Relaxed structures: P21/c Sr2B2O5(001) on F-43m GaP(110)

1 cell of Sr2B2O5(001) on 2 of GaP(110), with [010] along [001]; the film is strained by +1.9% and −0.5% in the plane and −0.1% along its normal. The learned potential PET-MAD placed the film on the substrate, for up to three pairs of terminations. DFT then relaxed up to 6 Å on each side of the interface, with the rest of the substrate held and the rest of the film rigid, and the same atoms of each slab alone.

The interface (16 B, 20 Ga, 40 O, 20 P and 16 Sr atoms), relaxed in r2SCAN+rVV10:
112
Lattice="0 5.4344 0 -7.6854 0 0 0 0 56" pbc="T T F"
P -3.849 1.202 7.46
P -0.006 1.202 7.46
Ga -5.77 2.338 8.06
Ga -1.927 2.338 8.06
Ga -3.843 0.001 9.509
Ga -0.001 0.001 9.509
P -5.766 4.078 9.595
P -1.924 4.078 9.595
P -3.843 1.336 11.486
P -0.001 1.336 11.486
Ga -5.763 2.704 11.524
Ga -1.92 2.704 11.524
Ga -3.843 0 13.422
Ga 0 0 13.422
P -5.764 4.076 13.422
P -1.921 4.076 13.422
P -3.843 1.359 15.344
P 0 1.359 15.344
Ga -5.764 2.717 15.344
Ga -1.921 2.717 15.344
Ga -3.843 0 17.265
Ga 0 0 17.265
P -5.764 4.076 17.265
P -1.921 4.076 17.265
P -3.843 1.359 19.187
P 0 1.359 19.187
Ga -5.764 2.717 19.187
Ga -1.921 2.717 19.187
Ga -7.684 0.006 21.123
Ga -3.842 0.009 21.127
P -5.762 4.083 21.093
P -1.921 4.083 21.091
Ga -5.764 2.733 23.01
Ga -1.924 2.729 23.004
P -7.684 1.379 23.056
P -3.844 1.376 23.068
P -1.909 4.013 24.935
Ga -7.674 5.297 24.856
Ga -3.84 5.285 24.869
P -5.758 4.001 24.954
O -3.911 0.653 26.722
O -0.07 0.704 26.682
Sr -6.001 2.452 27.428
Sr -2.202 2.481 27.388
B -4.207 5.328 27.838
B -0.398 5.386 27.787
O -0.241 4.069 28.012
O -4.045 4.011 28.065
O -0.929 0.827 28.799
O -4.707 0.738 28.87
B -5.582 0.942 29.983
B -1.722 0.903 29.979
O -5.938 2.24 30.111
O -2.124 2.158 30.311
Sr -0.109 3.705 30.511
Sr -4.006 3.766 30.703
O -1.988 5.249 30.729
O -5.963 5.363 30.788
O -0.037 2.817 32.766
Sr -2.213 1.083 32.866
O -4.243 2.504 33.03
O -4.032 4.866 33.076
Sr -6.109 0.873 33.2
B -4.442 3.696 33.637
B -0.594 3.572 33.756
O -0.518 4.922 33.893
O -1.356 2.765 34.672
O -5.183 3.871 34.836
O -6.015 1.714 35.619
B -5.941 3.065 35.756
B -2.095 2.943 35.872
Sr -0.428 0.333 36.311
O -2.503 1.773 36.436
O -2.296 4.135 36.477
Sr -4.323 0.118 36.646
O -6.497 3.821 36.745
O -0.433 1.108 38.657
Sr -2.543 2.832 38.761
O -4.643 1.4 38.885
O -4.314 4.482 39.003
Sr -6.454 3.049 39.09
B -4.775 0.219 39.53
B -0.952 0.348 39.659
O -0.809 4.439 39.808
O -1.749 1.137 40.563
O -5.5 0.064 40.74
O -6.432 2.199 41.494
B -6.294 0.856 41.645
B -2.469 0.985 41.775
Sr -0.787 3.592 42.217
O -2.927 2.157 42.302
O -2.599 5.238 42.423
Sr -4.695 3.808 42.541
O -6.813 0.099 42.649
O -0.752 2.78 44.532
Sr -2.893 1.08 44.656
O -4.945 2.502 44.794
O -4.695 4.87 44.893
Sr -6.81 0.885 44.981
B -5.142 3.689 45.411
B -1.268 3.517 45.558
O -1.176 4.875 45.68
O -1.969 2.697 46.497
O -5.928 3.845 46.57
O -6.778 1.732 47.463
B -6.667 3.091 47.581
B -2.824 2.875 47.662
Sr -1.184 0.233 48.016
O -3.073 4.111 48.123
Sr -5.028 0.067 48.227
O -3.246 1.685 48.152
O -7.115 3.92 48.541

The strained slab of P21/c Sr2B2O5(001) alone (16 B, 40 O and 16 Sr atoms), relaxed in r2SCAN+rVV10:
72
Lattice="0 5.4344 0 -7.6854 0 0 0 0 35.84" pbc="T T F"
O -7.481 1.199 7.079
Sr -1.885 2.788 7.415
O -3.839 1.395 7.494
O -3.667 4.401 7.491
Sr -5.726 2.949 7.606
B -4.088 0.163 7.973
B -0.242 0.369 8.044
O -0.133 4.444 8.164
O -0.965 1.128 9.062
O -4.94 5.432 9.136
O -5.716 2.182 9.946
B -5.639 0.822 10.072
B -1.758 0.98 10.216
Sr -0.09 3.621 10.647
O -2.205 2.167 10.726
O -1.964 5.229 10.838
Sr -4.008 3.808 10.967
O -6.167 0.089 11.093
O -0.038 2.829 12.982
Sr -2.215 1.095 13.081
O -4.245 2.516 13.245
O -4.034 4.878 13.291
Sr -6.111 0.886 13.415
B -4.444 3.708 13.853
B -0.596 3.584 13.972
O -0.52 4.934 14.108
O -1.357 2.777 14.888
O -5.184 3.884 15.051
O -6.017 1.726 15.834
B -5.943 3.077 15.971
B -2.097 2.955 16.087
Sr -0.429 0.345 16.526
O -2.504 1.785 16.652
O -2.298 4.147 16.692
Sr -4.324 0.131 16.862
O -6.498 3.834 16.96
O -0.435 1.121 18.873
Sr -2.545 2.844 18.977
O -4.645 1.412 19.1
O -4.316 4.495 19.218
Sr -6.456 3.062 19.305
B -4.777 0.231 19.746
B -0.953 0.361 19.874
O -0.81 4.451 20.024
O -1.751 1.149 20.779
O -5.502 0.076 20.955
O -6.434 2.211 21.709
B -6.296 0.868 21.86
B -2.47 0.997 21.991
Sr -0.789 3.604 22.433
O -2.929 2.169 22.517
O -2.601 5.251 22.638
Sr -4.697 3.82 22.756
O -6.815 0.111 22.864
O -0.753 2.792 24.748
Sr -2.895 1.092 24.872
O -4.947 2.514 25.01
O -4.697 4.882 25.108
Sr -6.811 0.897 25.197
B -5.144 3.701 25.627
B -1.269 3.529 25.773
O -1.178 4.887 25.896
O -1.971 2.709 26.713
O -5.93 3.857 26.786
O -6.78 1.744 27.679
B -6.668 3.103 27.796
B -2.826 2.888 27.878
Sr -1.186 0.245 28.232
O -3.075 4.123 28.338
Sr -5.03 0.079 28.443
O -3.248 1.698 28.367
O -7.117 3.932 28.756
